Relaxed point defects in CsZn3CdGa3Al2Se9Te3 (P1)

Each is one defect in a periodic cell, named by the atoms that it adds and removes. Nearby atoms may have rearranged, and its site needn't be the most stable one. Unless it was free, the lattice is the bulk crystal's, which may come from another functional.

One Ga vacancy (Al6Cd3Cs3Ga8Se27Te9Zn9, charge -3), loosely relaxed in r2SCAN+rVV10:
65
Lattice="-5.4308 4.8465 7.7664 6.2613 -3.6694 7.821 8.8824 12.1461 -7.8346" pbc="T T T"
Ga 7.932 9.027 -4.37
Zn 6.244 14.077 -2.673
Se 8.741 10.227 -2.414
Se 5.346 11.895 -1.823
Al 10.529 8.882 -1.587
Se 4.628 5.262 -1.333
Se 9.58 6.91 -0.688
Ga 3.483 12.346 -0.366
Cs 6.183 8.368 -0.119
Cd 2.623 5.488 0.447
Te 2.746 9.998 0.547
Te 11.671 10.014 0.531
Te 7.827 11.646 1.056
Te 1.819 3.041 1.212
Te 7.168 5.141 1.737
Te 4.475 13.718 1.664
Ga 0.802 10.461 2.331
Ga 9.779 10.506 2.342
Se 12.563 6.832 2.506
Se 3.683 6.871 2.488
Se 2.58 -0.261 2.83
Al 0.058 3.575 2.892
Se -0.079 8.332 2.906
Se 8.88 8.347 2.871
Al 8.861 3.59 3.034
Al 6.174 12.141 3.016
Se -0.933 1.496 3.529
Ga 5.161 5.26 3.516
Se 5.306 10.005 3.52
Se 8.009 1.486 3.619
Zn 4.316 -1.233 4.033
Zn 1.754 7.11 3.992
Zn 10.64 7.138 4.038
Se 4.31 3.246 4.248
Se 1.662 11.745 4.192
Se 10.598 11.767 4.217
Zn 1.013 0.249 4.486
Zn -1.798 8.825 4.626
Zn 7.191 8.795 4.603
Se 0.834 4.908 4.744
Se 9.805 4.905 4.827
Se 7.054 13.394 4.838
Zn 6.136 2.01 5.176
Zn 3.534 10.371 5.153
Se -2.826 6.623 5.333
Se 6.17 6.654 5.351
Se 5.405 -0.263 6.003
Se 2.678 8.238 5.966
Al 7.859 5.233 6.228
Al -1.008 5.307 6.224
Se 1.843 1.556 6.409
Se 8.135 10.115 6.435
Se -2.034 3.31 7.055
Se 6.952 3.281 7.139
Ga 3.541 0.23 7.395
Ga 0.756 8.57 7.415
Cs 3.431 4.741 7.52
Cs -5.343 4.894 7.72
Cd -0.02 2.035 8.193
Cd 6.172 10.427 8.166
Te -0.018 6.337 8.359
Te 5.126 7.932 8.86
Te 4.514 1.513 9.492
Se 0.905 3.22 10.325
Ga 2.557 1.761 11.212

One Ga vacancy (Al6Cd3Cs3Ga8Se27Te9Zn9, charge -2, atomic moments summing to 0.6 μB), relaxed in r2SCAN+rVV10:
65
Lattice="-5.4308 4.8465 7.7664 6.2613 -3.6694 7.821 8.8824 12.1461 -7.8346" pbc="T T T"
Ga 7.914 9.015 -4.362
Zn 6.222 14.071 -2.66
Se 8.746 10.236 -2.42
Se 5.343 11.895 -1.819
Al 10.539 8.894 -1.595
Se 4.615 5.257 -1.339
Se 9.595 6.923 -0.699
Ga 3.475 12.356 -0.384
Cs 6.184 8.364 -0.114
Cd 2.667 5.476 0.467
Te 11.681 10.005 0.533
Te 2.751 10.012 0.556
Te 7.83 11.636 1.049
Te 1.816 2.935 1.221
Te 7.171 5.151 1.735
Te 4.464 13.699 1.682
Ga 0.804 10.466 2.335
Ga 9.775 10.492 2.337
Se 12.566 6.835 2.511
Se 3.673 6.869 2.494
Se 2.576 -0.134 2.806
Se -0.087 8.33 2.888
Se 8.879 8.339 2.879
Al 0.036 3.547 2.974
Al 8.871 3.596 3.031
Al 6.181 12.131 3.012
Se -0.947 1.468 3.542
Ga 5.183 5.29 3.525
Se 5.31 10.002 3.533
Se 8.008 1.487 3.599
Zn 4.351 -1.179 3.994
Zn 1.736 7.13 3.986
Zn 10.64 7.129 4.04
Se 1.653 11.737 4.21
Se 10.596 11.763 4.207
Se 4.304 3.283 4.261
Zn 0.981 0.227 4.518
Zn -1.799 8.822 4.608
Zn 7.189 8.788 4.608
Se 0.846 4.91 4.772
Se 9.811 4.895 4.833
Se 7.054 13.467 4.789
Zn 6.151 2.026 5.153
Zn 3.534 10.368 5.16
Se -2.83 6.618 5.315
Se 6.181 6.643 5.376
Se 5.429 -0.245 6.002
Se 2.676 8.223 5.969
Al 7.877 5.215 6.245
Al -1.025 5.305 6.223
Se 1.866 1.554 6.399
Se 8.132 10.126 6.428
Se -2.035 3.309 7.061
Se 6.967 3.245 7.15
Ga 3.543 0.209 7.397
Ga 0.768 8.59 7.41
Cs 3.415 4.76 7.564
Cd -0.019 2.011 8.173
Cd 6.173 10.434 8.171
Te -0.104 6.395 8.372
Te 5.135 7.939 8.856
Te 4.55 1.487 9.491
Se 0.928 3.224 10.288
Ga 2.561 1.744 11.204
Cs 0.874 1.16 15.466

One Al vacancy (Al5Cd3Cs3Ga9Se27Te9Zn9, charge -3), loosely relaxed in r2SCAN+rVV10:
65
Lattice="-5.4308 4.8465 7.7664 6.2613 -3.6694 7.821 8.8824 12.1461 -7.8346" pbc="T T T"
Ga 7.901 9.028 -4.368
Zn 6.355 14.075 -2.776
Se 8.766 10.23 -2.445
Se 5.348 11.897 -1.818
Al 10.536 8.91 -1.571
Se 4.626 5.264 -1.367
Se 9.594 6.928 -0.682
Ga 3.481 12.35 -0.417
Cs 6.194 8.417 -0.133
Cs 0.073 0.059 -0.017
Cd 2.678 5.458 0.435
Te 2.721 10.016 0.541
Te 11.669 10.025 0.53
Te 7.846 11.656 1.061
Te 1.479 3.214 1.287
Te 7.194 5.154 1.737
Te 4.449 13.686 1.674
Ga 3.446 2.06 2.293
Ga 0.792 10.423 2.363
Ga 9.804 10.524 2.363
Se 12.542 6.803 2.47
Se 3.648 6.886 2.499
Se 2.668 -0.151 2.914
Se -0.046 8.282 2.913
Se 8.883 8.356 2.879
Al 8.893 3.572 3.038
Al 6.178 12.129 3.003
Se -0.958 1.435 3.423
Ga 5.189 5.354 3.446
Se 5.291 10.005 3.545
Se 8.035 1.462 3.599
Zn 10.668 7.168 4.03
Zn 1.694 6.987 4.113
Se 1.644 11.745 4.2
Se 10.607 11.772 4.234
Se 4.409 3.233 4.256
Zn 0.822 0.368 4.493
Zn -1.779 8.742 4.604
Zn 7.184 8.789 4.593
Se 0.895 4.866 4.826
Se 9.807 4.911 4.813
Se 7.046 13.434 4.802
Zn 6.267 1.901 5.23
Zn 3.517 10.399 5.181
Se -2.824 6.605 5.341
Se 6.142 6.617 5.351
Se 2.694 8.251 6.002
Se 5.389 -0.25 6.057
Al -0.979 5.238 6.109
Al 7.872 5.221 6.22
Se 1.836 1.558 6.378
Se 8.105 10.106 6.43
Se -2.054 3.309 7.045
Se 6.961 3.273 7.134
Ga 0.782 8.647 7.4
Ga 3.517 0.316 7.497
Cs 3.425 4.65 7.611
Cd -0.026 2.052 8.154
Cd 6.142 10.38 8.175
Te 0.023 6.349 8.353
Te 5.118 7.874 8.852
Te 4.565 1.492 9.519
Se 0.918 3.2 10.316
Ga 2.634 1.726 11.154
Zn -0.979 3.576 11.833

One Al vacancy (Al5Cd3Cs3Ga9Se27Te9Zn9, charge -2, atomic moments summing to 0.6 μB), loosely relaxed in r2SCAN+rVV10:
65
Lattice="-5.4308 4.8465 7.7664 6.2613 -3.6694 7.821 8.8824 12.1461 -7.8346" pbc="T T T"
Ga 7.908 9.022 -4.365
Zn 6.407 14.086 -2.828
Se 8.781 10.229 -2.439
Se 5.387 11.928 -1.853
Al 10.563 8.909 -1.57
Se 4.491 5.228 -1.266
Se 9.603 6.943 -0.675
Ga 3.506 12.355 -0.436
Ga 6.175 3.824 -0.334
Cs 6.187 8.392 -0.129
Te 2.749 10.019 0.536
Te 11.694 10.055 0.518
Cd 2.538 5.444 0.565
Te 7.842 11.644 1.052
Te 1.326 3.084 1.401
Te 4.455 13.68 1.672
Te 7.182 5.165 1.752
Ga 9.798 10.498 2.335
Ga 3.427 2.017 2.384
Ga 0.814 10.46 2.352
Se 12.572 6.843 2.495
Se 3.627 6.877 2.52
Se 2.692 -0.216 2.906
Se -0.043 8.328 2.924
Se 8.877 8.339 2.873
Al 8.905 3.587 3.031
Al 6.176 12.111 3
Se -0.845 1.413 3.34
Ga 5.191 5.36 3.464
Se 8.035 1.472 3.569
Se 5.281 9.993 3.556
Zn 10.659 7.162 4.032
Zn 1.69 7.046 4.128
Se 1.631 11.755 4.222
Se 10.662 11.752 4.183
Se 4.393 3.238 4.282
Zn 0.887 0.27 4.516
Zn -1.789 8.769 4.604
Zn 7.18 8.778 4.591
Se 0.915 4.905 4.837
Se 9.813 4.912 4.819
Se 7.063 13.413 4.797
Zn 6.279 1.895 5.208
Zn 3.511 10.408 5.192
Se -2.827 6.613 5.333
Se 6.135 6.612 5.371
Se 2.657 8.279 6.037
Se 5.412 -0.256 6.051
Al -0.988 5.247 6.094
Al 7.881 5.222 6.23
Se 1.836 1.567 6.348
Se 8.124 10.104 6.413
Se -2.029 3.289 6.999
Se 6.933 3.272 7.126
Ga 3.527 0.332 7.464
Cs 3.401 4.725 7.621
Cd -0.017 2.03 8.149
Cd 6.18 10.431 8.168
Te -0.074 6.375 8.362
Te 5.15 7.929 8.852
Te 4.554 1.559 9.473
Se 0.935 3.202 10.292
Ga 2.641 1.734 11.142
Zn -0.941 3.532 11.832
Cs 0.898 1.153 15.43

One interstitial Se atom (Al6Cd3Cs3Ga9Se28Te9Zn9, charge -2), loosely relaxed in r2SCAN+rVV10:
67
Lattice="-5.4308 4.8465 7.7664 6.2613 -3.6694 7.821 8.8824 12.1461 -7.8346" pbc="T T T"
Ga 7.906 8.983 -4.381
Zn 6.314 14.094 -2.679
Se 8.812 10.216 -2.466
Se 5.356 11.917 -1.848
Al 10.631 8.92 -1.626
Se 4.617 5.233 -1.395
Se 9.684 6.968 -0.762
Ga 3.417 12.266 -0.451
Cs 6.058 8.522 -0.368
Ga 6.285 3.963 -0.312
Te 2.561 9.963 0.368
Cd 2.774 5.442 0.468
Te 11.73 9.962 0.56
Te 1.386 3.06 0.78
Te 7.831 11.554 1.033
Te 7.413 5.573 1.426
Te 4.415 13.575 1.638
Ga 3.316 1.871 2.128
Ga 0.769 10.488 2.257
Ga 9.816 10.486 2.332
Se 3.649 6.946 2.411
Se 12.569 6.826 2.517
Se 2.54 -0.347 2.724
Se 0.014 8.294 2.837
Se 8.893 8.371 2.922
Al 6.158 12.073 2.963
Al 8.548 3.585 3.073
Ga 5.515 5.82 3.287
Al 0.819 3.387 3.354
Se 5.291 9.965 3.509
Se -0.748 1.574 3.593
Se 3.134 3.226 4.003
Se 6.219 3.644 3.989
Zn 10.635 7.103 4.044
Zn 1.813 7.245 4.031
Se 1.64 11.712 4.175
Se 10.644 11.74 4.207
Zn 1.018 0.192 4.575
Zn -1.624 8.652 4.587
Zn 7.233 8.925 4.638
Se 7.096 13.405 4.716
Se 9.741 4.87 4.759
Se 0.76 5.175 4.945
Zn 3.546 10.409 5.147
Zn 6.619 1.604 5.437
Se -2.894 6.607 5.365
Se 6.139 6.843 5.394
Se 5.266 -0.329 5.929
Al 7.606 4.981 5.87
Se 2.727 8.267 6.024
Al -1.141 5.326 6.31
Se 1.82 1.428 6.523
Se 8.138 10.19 6.478
Se -2.038 3.296 7.124
Se 6.997 3.156 7.29
Cs 3.547 4.618 7.526
Ga 3.569 0.226 7.554
Cs 9.689 13.178 7.603
Cd -0.061 1.934 8.246
Cd 6.134 10.354 8.205
Te 0.069 6.44 8.427
Te 4.99 7.927 8.926
Te 4.601 1.495 9.559
Se 0.956 3.196 10.278
Ga 2.624 1.707 11.173
Se 2.79 6.077 11.376
Zn -1.041 3.514 11.671

One interstitial Se atom (Al6Cd3Cs3Ga9Se28Te9Zn9, charge -1, atomic moments summing to 0.7 μB), loosely relaxed in r2SCAN+rVV10:
67
Lattice="-5.4308 4.8465 7.7664 6.2613 -3.6694 7.821 8.8824 12.1461 -7.8346" pbc="T T T"
Ga 7.892 8.978 -4.393
Zn 6.285 14.078 -2.678
Se 8.791 10.198 -2.46
Se 5.352 11.907 -1.846
Al 10.606 8.902 -1.615
Se 4.628 5.254 -1.42
Se 9.65 6.951 -0.736
Ga 3.415 12.273 -0.457
Ga 6.278 3.961 -0.337
Cs 6.076 8.529 -0.338
Cd 2.768 5.504 0.407
Te 2.565 9.965 0.374
Te 11.718 9.969 0.552
Te 1.46 3.077 0.834
Te 7.853 11.596 1.02
Te 7.39 5.537 1.464
Te 4.406 13.579 1.633
Ga 3.357 1.788 2.126
Ga 0.767 10.492 2.259
Ga 9.808 10.493 2.33
Se 3.623 6.943 2.409
Se 12.564 6.834 2.51
Se 2.562 -0.388 2.755
Se 0.005 8.292 2.815
Se 8.889 8.373 2.911
Al 6.159 12.089 2.949
Al 8.577 3.576 3.094
Ga 5.492 5.868 3.326
Al 0.709 3.382 3.362
Se 5.29 9.979 3.488
Se -0.768 1.527 3.596
Se 3.084 3.17 4
Se 6.188 3.66 3.962
Zn 10.638 7.111 4.036
Zn 1.795 7.267 4.034
Se 1.635 11.711 4.177
Se 10.634 11.742 4.212
Zn 0.999 0.147 4.58
Zn -1.618 8.651 4.578
Zn 7.232 8.953 4.62
Se 7.083 13.386 4.737
Se 9.739 4.875 4.771
Se 0.77 5.172 4.943
Zn 3.551 10.416 5.137
Zn 6.625 1.576 5.396
Se -2.884 6.614 5.367
Se 6.131 6.875 5.417
Al 7.625 5.041 5.902
Se 5.316 -0.354 5.961
Se 2.729 8.266 6.023
Al -1.138 5.321 6.305
Se 1.889 1.448 6.465
Se 8.135 10.193 6.474
Se -2.025 3.29 7.111
Se 6.951 3.161 7.228
Ga 3.602 0.216 7.56
Cs 3.548 4.649 7.605
Cs 9.688 13.191 7.609
Cd -0.017 1.967 8.209
Cd 6.137 10.36 8.204
Te 0.093 6.43 8.419
Te 4.991 7.938 8.932
Te 4.621 1.487 9.572
Se 0.972 3.194 10.278
Ga 2.627 1.699 11.182
Se 2.79 6.076 11.353
Zn -1.009 3.473 11.704

One interstitial Te atom (Al6Cd3Cs3Ga9Se27Te10Zn9, charge -2), loosely relaxed in r2SCAN+rVV10:
67
Lattice="-5.4308 4.8465 7.7664 6.2613 -3.6694 7.821 8.8824 12.1461 -7.8346" pbc="T T T"
Se 10.052 9.108 -3.769
Zn 6.234 14.034 -2.64
Se 5.207 11.823 -2.124
Te 8.543 10.979 -1.58
Se 4.605 5.321 -1.395
Al 10.424 9.16 -1.391
Se 9.47 7.043 -0.657
Ga 6.179 3.861 -0.375
Cs 6.148 8.608 -0.075
Cs 0.085 0.035 0.213
Cd 2.675 5.683 0.359
Te 2.65 10.049 0.367
Te 11.649 10.132 0.857
Te 4.273 13.599 0.907
Te 1.688 3.196 1.159
Te 7.6 11.912 1.6
Te 7.148 5.191 1.7
Ga 0.771 10.483 2.217
Se 12.648 6.803 2.369
Ga 3.547 1.913 2.457
Se 3.619 6.917 2.472
Ga 9.648 10.632 2.516
Se 8.773 8.375 2.746
Se -0.102 8.34 2.831
Ga 2.557 13.578 2.816
Al 8.873 3.59 2.975
Se 2.687 -0.197 3.137
Al -0.015 3.714 3.073
Ga 5.155 5.334 3.392
Se 5.082 10.095 3.499
Se 8.009 1.477 3.578
Se -0.824 1.595 3.611
Zn 10.614 7.104 3.723
Al 6.213 12.214 3.767
Zn 1.706 7.225 4.012
Se 1.539 11.772 4.069
Zn 4.462 -1.469 4.338
Se 4.373 3.245 4.283
Zn 6.894 8.672 4.327
Se 10.586 11.792 4.45
Zn -1.777 8.808 4.575
Se 9.75 4.919 4.739
Zn 1.029 0.485 4.861
Se 0.914 4.999 4.872
Zn 6.25 1.881 5.233
Zn 3.418 10.518 5.19
Se 6.009 6.552 5.305
Se -2.792 6.675 5.452
Se 7.362 13.453 5.523
Se 2.635 8.288 5.993
Se 7.794 10.059 6.043
Al 7.813 5.221 6.138
Se 5.434 -0.203 6.209
Al -1.044 5.256 6.251
Se 2.068 1.873 6.631
Ga 9.472 8.664 6.89
Se -1.961 3.28 7.123
Se 6.884 3.284 7.105
Ga 3.517 0.254 7.598
Cs 3.538 4.851 7.753
Cd 6.137 10.578 8.008
Cd 0.025 1.937 8.301
Te 0.047 6.373 8.39
Te 5.109 8.036 8.785
Te 4.502 1.608 9.664
Se 0.903 3.226 10.482
Ga 2.512 1.733 11.394

One interstitial Te atom (Al6Cd3Cs3Ga9Se27Te10Zn9, charge -1, atomic moments summing to 0.6 μB), loosely relaxed in r2SCAN+rVV10:
67
Lattice="-5.4308 4.8465 7.7664 6.2613 -3.6694 7.821 8.8824 12.1461 -7.8346" pbc="T T T"
Cs 8.945 12.091 -7.727
Se 9.786 9.304 -3.689
Zn 6.213 14.055 -2.621
Se 5.266 11.809 -2.1
Te 8.651 10.865 -1.518
Se 4.582 5.31 -1.38
Al 10.581 9.032 -1.333
Ga 3.292 12.229 -0.838
Se 9.499 6.998 -0.67
Ga 6.183 3.874 -0.371
Cs 6.136 8.539 -0.066
Cd 2.641 5.673 0.372
Te 2.647 9.978 0.399
Te 11.772 10.089 0.859
Te 4.333 13.502 1.062
Te 1.65 3.172 1.153
Te 7.715 11.917 1.453
Te 7.157 5.201 1.706
Ga 0.739 10.433 2.222
Se 12.598 6.803 2.34
Ga 3.544 1.964 2.458
Se 3.601 6.921 2.477
Ga 9.719 10.604 2.47
Se 8.789 8.395 2.748
Se -0.122 8.3 2.845
Ga 2.41 13.547 2.813
Al 8.869 3.592 2.98
Se 2.658 -0.144 3.142
Al -0.016 3.677 3.101
Ga 5.167 5.373 3.4
Al 5.967 12.425 3.416
Se 5.131 10.167 3.468
Se 8.006 1.483 3.577
Se -0.826 1.548 3.667
Zn 10.593 7.098 3.757
Zn 1.694 7.193 4.029
Se 1.496 11.726 4.079
Zn 4.432 -1.403 4.306
Se 4.371 3.283 4.29
Zn 6.965 8.789 4.368
Se 10.578 11.79 4.408
Zn -1.791 8.807 4.581
Se 9.753 4.921 4.746
Zn 1.055 0.555 4.916
Se 0.903 4.967 4.899
Zn 3.429 10.508 5.148
Zn 6.242 1.897 5.219
Se 6.042 6.622 5.29
Se 7.295 13.403 5.267
Se -2.814 6.673 5.459
Se 2.635 8.296 5.983
Al 7.798 5.23 6.123
Se 7.942 10.06 6.149
Se 5.435 -0.206 6.189
Al -1.059 5.273 6.263
Se 2.083 1.869 6.686
Se -1.994 3.299 7.14
Se 6.865 3.295 7.096
Ga 3.563 0.252 7.62
Cs 3.54 4.848 7.741
Cd 6.128 10.483 7.991
Cd 0.044 2.096 8.347
Te 0.039 6.387 8.398
Te 5.094 7.991 8.785
Te 4.524 1.596 9.682
Se 0.93 3.29 10.513
Ga 2.52 1.748 11.386

One interstitial Cs atom (Al6Cd3Cs4Ga9Se27Te9Zn9, charge +1), relaxed in r2SCAN+rVV10:
67
Lattice="-5.4308 4.8465 7.7664 6.2613 -3.6694 7.821 8.8824 12.1461 -7.8346" pbc="T T T"
Cs 8.713 11.859 -6.192
Ga 7.849 8.88 -4.3
Se 8.765 10.272 -2.471
Zn 6.089 14.088 -2.376
Se 5.31 11.86 -1.762
Al 10.5 8.86 -1.652
Se 4.578 5.232 -1.311
Se 9.565 6.92 -0.704
Ga 3.386 12.314 -0.421
Ga 6.231 3.84 -0.329
Cs 6.15 8.366 -0.141
Cd 2.614 5.571 0.409
Te 11.756 9.901 0.454
Te 2.705 9.987 0.543
Te 7.849 11.545 0.975
Te 1.597 3.029 1.105
Te 7.203 5.185 1.743
Te 4.397 13.456 1.717
Ga 9.795 10.341 2.2
Ga 0.809 10.465 2.338
Ga 3.605 2.031 2.412
Se 3.586 6.846 2.49
Se 12.358 6.576 2.636
Se -0.042 8.307 2.872
Se 8.85 8.266 2.876
Al 6.147 11.917 2.915
Al 8.91 3.601 3.033
Se 2.757 -0.093 3.112
Al 0.047 3.649 3.138
Ga 5.223 5.412 3.451
Se 5.257 9.849 3.53
Se 8.039 1.474 3.563
Se -0.851 1.683 4.049
Se 10.765 11.623 3.965
Zn 1.727 7.161 4.08
Zn 10.526 7.086 4.154
Se 4.38 3.307 4.291
Se 1.606 11.638 4.293
Zn -1.716 8.869 4.543
Zn 7.179 8.777 4.606
Se 6.891 13.414 4.602
Zn 1.078 0.353 4.86
Se 9.764 4.841 4.9
Se 0.941 4.93 4.931
Zn 6.299 1.99 5.165
Se -2.663 6.638 5.226
Zn 3.532 10.328 5.182
Se 6.112 6.624 5.386
Se 5.432 -0.156 6.019
Se 2.694 8.19 6.06
Al -1.04 5.246 6.273
Al 7.823 5.209 6.253
Se 8.137 10.169 6.387
Se 1.953 1.647 6.661
Se 6.871 3.258 7.149
Se -2.173 3.416 7.295
Ga 3.595 0.172 7.511
Cs 3.533 4.762 7.709
Cd 6.153 10.412 8.096
Cd -0.127 1.993 8.29
Te 0.079 6.351 8.406
Te 5.145 7.929 8.855
Te 4.674 1.515 9.511
Se 0.998 3.178 10.351
Ga 2.695 1.687 11.132
Zn -0.907 3.522 11.854
Cs 0.83 1.44 14.082

One interstitial Cd atom (Al6Cd4Cs3Ga9Se27Te9Zn9, charge +2), loosely relaxed in r2SCAN+rVV10:
67
Lattice="-5.4308 4.8465 7.7664 6.2613 -3.6694 7.821 8.8824 12.1461 -7.8346" pbc="T T T"
Ga 7.734 9.089 -4.293
Zn 6.072 13.975 -2.848
Se 8.728 10.307 -2.428
Se 5.322 11.885 -1.862
Al 10.491 8.934 -1.581
Se 4.588 5.273 -1.386
Se 9.552 6.971 -0.709
Ga 3.358 12.3 -0.581
Ga 6.248 3.909 -0.395
Cs 6.149 8.406 -0.134
Cd 2.662 5.637 0.367
Te 2.714 10.02 0.509
Te 11.616 10.057 0.541
Te 1.64 3.098 1.048
Te 7.768 11.656 1.025
Te 7.22 5.209 1.704
Te 4.267 13.467 1.716
Ga 3.665 2.185 2.319
Ga 0.782 10.525 2.301
Ga 9.698 10.501 2.335
Se 3.638 6.906 2.443
Se 12.533 6.931 2.462
Se -0.069 8.36 2.841
Se 8.828 8.348 2.853
Al 8.905 3.613 3.007
Al -0.014 3.657 2.999
Al 6.151 12.04 3.027
Se 2.827 0.083 3.285
Ga 5.253 5.457 3.417
Se -0.934 1.519 3.472
Se 8.023 1.487 3.531
Se 5.23 9.954 3.512
Zn 10.593 7.123 3.982
Zn 1.745 7.223 3.977
Se 1.587 11.769 4.218
Se 10.536 11.79 4.21
Se 4.427 3.34 4.253
Zn -1.771 8.842 4.536
Zn 7.119 8.78 4.562
Zn 0.766 0.359 4.758
Se 9.801 4.904 4.818
Se 0.918 4.964 4.778
Se 6.978 13.469 4.752
Zn 6.315 1.959 5.177
Zn 3.496 10.428 5.156
Se -2.832 6.656 5.346
Se 6.108 6.646 5.366
Se 2.688 8.25 5.976
Se 5.511 -0.218 6.118
Al -0.994 5.396 6.143
Al 7.855 5.242 6.191
Se 1.972 1.663 6.417
Se 8.068 10.152 6.351
Se -1.776 3.216 6.827
Se 6.901 3.293 7.112
Ga 3.565 0.218 7.443
Cs 9.495 13.343 7.438
Cs 3.552 4.807 7.628
Cd 6.141 10.487 8.139
Cd 0.169 1.893 8.259
Te 0.106 6.374 8.333
Te 5.134 7.998 8.812
Cd -2.869 3.377 9.102
Te 4.538 1.565 9.511
Se 0.979 3.256 10.323
Ga 2.595 1.732 11.24
Zn -0.802 3.489 11.962

One interstitial Cd atom (Al6Cd4Cs3Ga9Se27Te9Zn9, charge +1, atomic moments summing to 0.5 μB), relaxed in r2SCAN+rVV10:
67
Lattice="-5.4308 4.8465 7.7664 6.2613 -3.6694 7.821 8.8824 12.1461 -7.8346" pbc="T T T"
Ga 7.74 9.07 -4.311
Zn 6.07 13.986 -2.905
Se 8.73 10.297 -2.438
Se 5.308 11.905 -1.863
Al 10.505 8.928 -1.604
Se 4.588 5.267 -1.385
Se 9.539 6.978 -0.713
Ga 3.367 12.342 -0.542
Ga 6.225 3.871 -0.389
Cs 6.134 8.396 -0.147
Cd 2.661 5.664 0.365
Te 2.711 10.037 0.504
Te 11.642 10.032 0.522
Te 1.648 3.138 1.035
Te 7.757 11.584 0.983
Te 7.21 5.201 1.692
Te 4.248 13.558 1.694
Ga 3.633 2.164 2.339
Ga 0.787 10.53 2.302
Ga 9.693 10.479 2.289
Se 3.65 6.927 2.441
Se 12.504 6.918 2.485
Se -0.072 8.367 2.834
Se 8.813 8.337 2.856
Al -0.01 3.648 2.997
Al 8.897 3.623 3.009
Al 6.128 12.098 2.971
Se 2.763 0.112 3.274
Se -0.929 1.5 3.427
Ga 5.253 5.461 3.418
Se 8.012 1.505 3.537
Se 5.229 9.995 3.513
Zn 10.575 7.137 4.002
Zn 1.746 7.225 3.969
Se 1.563 11.763 4.23
Se 10.508 11.779 4.162
Se 4.432 3.348 4.252
Zn -1.781 8.846 4.527
Zn 7.112 8.809 4.558
Zn 0.762 0.372 4.758
Se 9.786 4.911 4.823
Se 0.928 4.976 4.762
Se 7.004 13.45 4.76
Zn 6.3 1.948 5.196
Zn 3.487 10.434 5.15
Se -2.817 6.693 5.352
Se 6.099 6.662 5.364
Se 2.678 8.253 5.975
Se 5.491 -0.222 6.122
Al -1.008 5.376 6.114
Al 7.842 5.261 6.197
Se 8.055 10.163 6.356
Se 1.923 1.67 6.464
Se -1.894 3.275 6.713
Se 6.89 3.312 7.115
Ga 3.542 0.221 7.448
Cs 9.656 13.283 7.535
Cs 3.534 4.795 7.65
Cd 6.133 10.507 8.139
Cd 0.077 1.911 8.274
Te 0.079 6.352 8.338
Te 5.132 8.006 8.82
Cd -2.336 3.047 9.323
Te 4.534 1.554 9.523
Se 1.027 3.263 10.344
Ga 2.602 1.739 11.266
Zn -0.833 3.514 11.938

One interstitial Zn atom (Al6Cd3Cs3Ga9Se27Te9Zn10, charge +2), loosely relaxed in r2SCAN+rVV10:
67
Lattice="-5.4308 4.8465 7.7664 6.2613 -3.6694 7.821 8.8824 12.1461 -7.8346" pbc="T T T"
Ga 7.787 9.1 -4.319
Zn 6.076 13.988 -2.786
Se 8.746 10.298 -2.43
Se 5.334 11.877 -1.851
Al 10.511 8.924 -1.58
Se 4.586 5.283 -1.387
Se 9.568 6.966 -0.701
Ga 3.385 12.322 -0.559
Ga 6.246 3.925 -0.387
Cs 6.154 8.401 -0.139
Cd 2.66 5.652 0.371
Te 2.721 10.036 0.515
Te 11.636 10.054 0.537
Te 7.799 11.641 1.026
Te 1.618 3.117 1.053
Te 7.209 5.218 1.721
Te 4.36 13.55 1.69
Ga 3.638 2.149 2.301
Ga 0.787 10.532 2.306
Ga 9.724 10.489 2.339
Se 3.619 6.902 2.465
Se 12.557 6.932 2.462
Se -0.071 8.368 2.848
Se 8.841 8.342 2.853
Al 8.908 3.622 3.011
Al -0.028 3.667 3.014
Al 6.187 12.051 3.024
Se 2.776 -0.022 3.128
Ga 5.231 5.437 3.423
Se -0.946 1.54 3.516
Se 8.024 1.494 3.527
Se 5.248 9.969 3.505
Zn 10.61 7.131 3.979
Zn 1.723 7.214 4.001
Se 4.407 3.302 4.242
Se 1.628 11.786 4.2
Se 10.549 11.79 4.215
Zn -1.778 8.844 4.539
Zn 7.129 8.777 4.559
Zn 0.788 0.329 4.716
Se 9.812 4.914 4.817
Se 0.874 4.958 4.817
Se 7.009 13.452 4.769
Zn 6.318 1.958 5.176
Zn 3.52 10.431 5.158
Se -2.848 6.66 5.35
Se 6.106 6.64 5.363
Se 2.682 8.263 5.98
Se 5.475 -0.221 6.067
Al 7.864 5.253 6.192
Al -1.033 5.399 6.19
Se 1.961 1.647 6.384
Se 8.082 10.15 6.352
Se -1.88 3.251 6.968
Se 6.9 3.305 7.108
Ga 3.558 0.219 7.434
Cs 9.524 13.352 7.455
Cs 3.547 4.807 7.628
Cd 6.16 10.485 8.144
Cd 0.157 1.889 8.237
Te 0.108 6.392 8.341
Te 5.136 8.002 8.818
Zn -2.91 3.365 9.082
Te 4.538 1.57 9.504
Se 0.985 3.244 10.298
Ga 2.596 1.733 11.234
Zn -0.827 3.468 11.909
